Relaxed structures: R-3m RbSmS2(0001) on P63/mmc GaS(0001)

6 cells of RbSmS2(0001) on 8 of GaS(0001), with [1-100] along [11-20]; the film is strained by −0.1% and −0.1% in the plane and +0.2% along its normal. The learned potential PET-MAD placed the film on the substrate, for up to three pairs of terminations. DFT then relaxed up to 6 Å on each side of the interface, with the rest of the substrate held and the rest of the film rigid, and the same atoms of each slab alone.

The interface (48 Ga, 18 Rb, 84 S and 18 Sm atoms), relaxed in r2SCAN+rVV10:
168
Lattice="7.1568 0 0 0 12.3959 0 0 0 60.48" pbc="T T F"
S 0 2.069 7.59
S 3.579 2.069 7.59
S 1.789 5.168 7.59
S 5.368 5.168 7.59
S 0 8.267 7.59
S 3.579 8.267 7.59
S 1.789 11.366 7.59
S 5.368 11.366 7.59
Ga 1.789 1.036 8.67
Ga 5.368 1.036 8.67
Ga 0 4.135 8.67
Ga 3.578 4.135 8.67
Ga 1.789 7.234 8.67
Ga 5.368 7.234 8.67
Ga 0 10.333 8.67
Ga 3.578 10.333 8.67
Ga 1.791 1.032 11.116
Ga 5.37 1.032 11.116
Ga 0.002 4.131 11.116
Ga 3.58 4.131 11.116
Ga 1.791 7.23 11.116
Ga 5.37 7.23 11.116
Ga 0.002 10.329 11.116
Ga 3.58 10.329 11.116
S 0 2.066 12.192
S 3.578 2.066 12.192
S 1.789 5.165 12.192
S 5.368 5.165 12.192
S 0 8.264 12.192
S 3.578 8.264 12.192
S 1.789 11.363 12.192
S 5.368 11.363 12.192
S 1.789 1.033 15.343
S 5.368 1.033 15.343
S 0 4.132 15.343
S 3.578 4.132 15.343
S 1.789 7.231 15.343
S 5.368 7.231 15.343
S 0 10.33 15.343
S 3.578 10.33 15.343
Ga 0 2.066 16.417
Ga 3.578 2.066 16.417
Ga 1.789 5.165 16.417
Ga 5.368 5.165 16.417
Ga 0 8.264 16.417
Ga 3.578 8.264 16.417
Ga 1.789 11.363 16.417
Ga 5.368 11.363 16.417
Ga 0 2.066 18.854
Ga 3.578 2.066 18.854
Ga 1.789 5.165 18.854
Ga 5.368 5.165 18.854
Ga 0 8.264 18.854
Ga 3.578 8.264 18.854
Ga 1.789 11.363 18.854
Ga 5.368 11.363 18.854
S 1.789 1.033 19.927
S 5.368 1.033 19.927
S 0 4.132 19.927
S 3.578 4.132 19.927
S 1.789 7.231 19.927
S 5.368 7.231 19.927
S 0 10.33 19.927
S 3.578 10.33 19.927
S 0 2.066 23.079
S 3.578 2.066 23.079
S 1.789 5.165 23.079
S 5.368 5.165 23.079
S 0 8.264 23.079
S 3.578 8.264 23.079
S 1.789 11.363 23.079
S 5.368 11.363 23.079
Ga 5.369 1.032 24.141
Ga 0.003 4.129 24.148
Ga 3.577 4.133 24.133
Ga 1.786 7.231 24.147
Ga 5.37 7.233 24.136
Ga 3.578 10.332 24.141
Ga 1.787 1.031 24.15
Ga 0.001 10.33 24.156
Ga 1.77 1.022 26.588
Ga 5.378 1.038 26.572
Ga 0.022 4.111 26.584
Ga 3.57 4.153 26.555
Ga 1.764 7.22 26.583
Ga 5.388 7.244 26.56
Ga 0.009 10.324 26.601
Ga 3.568 10.343 26.571
S 3.576 2.083 27.631
S 5.378 5.167 27.622
S 3.576 8.255 27.628
S 7.15 2.061 27.687
S 1.797 5.163 27.679
S 7.151 8.263 27.687
S 1.796 11.363 27.689
S 5.359 11.366 27.668
Rb 4.278 0.979 30.815
Rb 4.164 5.144 30.821
Rb 4.286 9.308 30.818
S 5.43 3.08 32.845
S 5.431 7.209 32.846
S 1.899 1.012 32.876
S 1.877 5.144 32.9
S 1.9 9.278 32.875
S 5.448 11.343 32.871
Sm 6.674 1.017 34.327
Sm 6.658 5.144 34.326
Sm 6.675 9.272 34.327
Sm 3.05 3.076 34.381
Sm 3.05 7.213 34.381
Sm 3.054 11.342 34.382
S 4.283 1.014 35.879
S 0.662 3.079 35.87
S 4.277 5.144 35.881
S 0.663 7.21 35.87
S 4.284 9.275 35.879
S 0.668 11.342 35.868
Rb 1.876 1.012 38.17
Rb 5.454 3.078 38.17
Rb 1.876 5.144 38.17
Rb 5.454 7.21 38.17
Rb 1.876 9.276 38.17
Rb 5.454 11.342 38.17
S 6.647 1.012 40.485
S 3.069 3.078 40.485
S 6.647 5.144 40.485
S 3.069 7.21 40.485
S 6.647 9.276 40.485
S 3.069 11.342 40.485
Sm 4.262 1.012 41.993
Sm 0.683 3.078 41.993
Sm 4.262 5.144 41.993
Sm 0.683 7.21 41.993
Sm 4.262 9.276 41.993
Sm 0.683 11.342 41.993
S 1.876 1.012 43.502
S 5.454 3.078 43.502
S 1.876 5.144 43.502
S 5.454 7.21 43.502
S 1.876 9.276 43.502
S 5.454 11.342 43.502
Rb 6.647 1.012 45.816
Rb 3.069 3.078 45.816
Rb 6.647 5.144 45.816
Rb 3.069 7.21 45.816
Rb 6.647 9.276 45.816
Rb 3.069 11.342 45.816
S 4.241 1.012 48.111
S 0.7 3.078 48.111
S 4.241 5.144 48.111
S 0.7 7.21 48.111
S 4.241 9.276 48.111
S 0.7 11.342 48.111
Sm 5.476 3.075 49.534
Sm 5.476 7.207 49.534
Sm 5.476 11.339 49.534
Sm 1.851 1.007 49.588
Sm 1.851 5.139 49.588
Sm 1.851 9.271 49.588
S 6.635 1.011 50.98
S 3.085 3.076 51.01
S 6.635 5.143 50.98
S 3.085 7.208 51.01
S 6.635 9.275 50.98
S 3.085 11.34 51.01
Rb 4.284 1.008 53.031
Rb 4.284 5.14 53.031
Rb 4.284 9.272 53.031

The strained slab of R-3m RbSmS2(0001) alone (18 Rb, 36 S and 18 Sm atoms), relaxed in r2SCAN+rVV10:
72
Lattice="7.1568 0 0 0 12.3959 0 0 0 35.84" pbc="T T F"
Rb 4.23 1.009 6.805
Rb 4.23 5.145 6.805
Rb 4.23 9.277 6.806
S 1.89 1.012 8.808
S 5.437 3.078 8.767
S 1.89 5.144 8.807
S 5.438 7.21 8.768
S 1.89 9.276 8.808
S 5.438 11.342 8.768
Sm 6.672 1.012 10.263
Sm 3.048 3.078 10.32
Sm 6.672 5.144 10.263
Sm 3.048 7.21 10.32
Sm 6.672 9.276 10.264
Sm 3.048 11.342 10.321
S 4.284 1.012 11.801
S 0.662 3.078 11.793
S 4.285 5.144 11.8
S 0.662 7.21 11.793
S 4.284 9.276 11.801
S 0.662 11.342 11.793
Rb 1.877 1.013 14.097
Rb 5.456 3.079 14.097
Rb 1.877 5.145 14.097
Rb 5.456 7.211 14.097
Rb 1.877 9.277 14.097
Rb 5.456 11.343 14.097
S 6.648 1.013 16.411
S 3.07 3.079 16.411
S 6.648 5.145 16.411
S 3.07 7.211 16.411
S 6.648 9.277 16.411
S 3.07 11.343 16.411
Sm 4.263 1.013 17.92
Sm 0.684 3.079 17.92
Sm 4.263 5.145 17.92
Sm 0.684 7.211 17.92
Sm 4.263 9.277 17.92
Sm 0.684 11.343 17.92
S 1.877 1.013 19.428
S 5.456 3.079 19.428
S 1.877 5.145 19.428
S 5.456 7.211 19.428
S 1.877 9.277 19.428
S 5.456 11.343 19.428
Rb 6.648 1.013 21.743
Rb 3.07 3.079 21.743
Rb 6.648 5.145 21.743
Rb 3.07 7.211 21.743
Rb 6.648 9.277 21.743
Rb 3.07 11.343 21.743
S 4.242 1.012 24.038
S 0.701 3.078 24.037
S 4.242 5.144 24.038
S 0.701 7.21 24.037
S 4.242 9.276 24.038
S 0.701 11.342 24.037
Sm 1.852 1.007 25.515
Sm 5.477 3.075 25.461
Sm 1.852 5.139 25.515
Sm 5.477 7.207 25.461
Sm 1.852 9.271 25.515
Sm 5.477 11.339 25.461
S 6.636 1.012 26.907
S 3.086 3.076 26.936
S 6.636 5.144 26.907
S 3.086 7.208 26.936
S 6.636 9.275 26.907
S 3.086 11.34 26.936
Rb 4.285 1.008 28.957
Rb 4.285 5.14 28.957
Rb 4.285 9.272 28.957
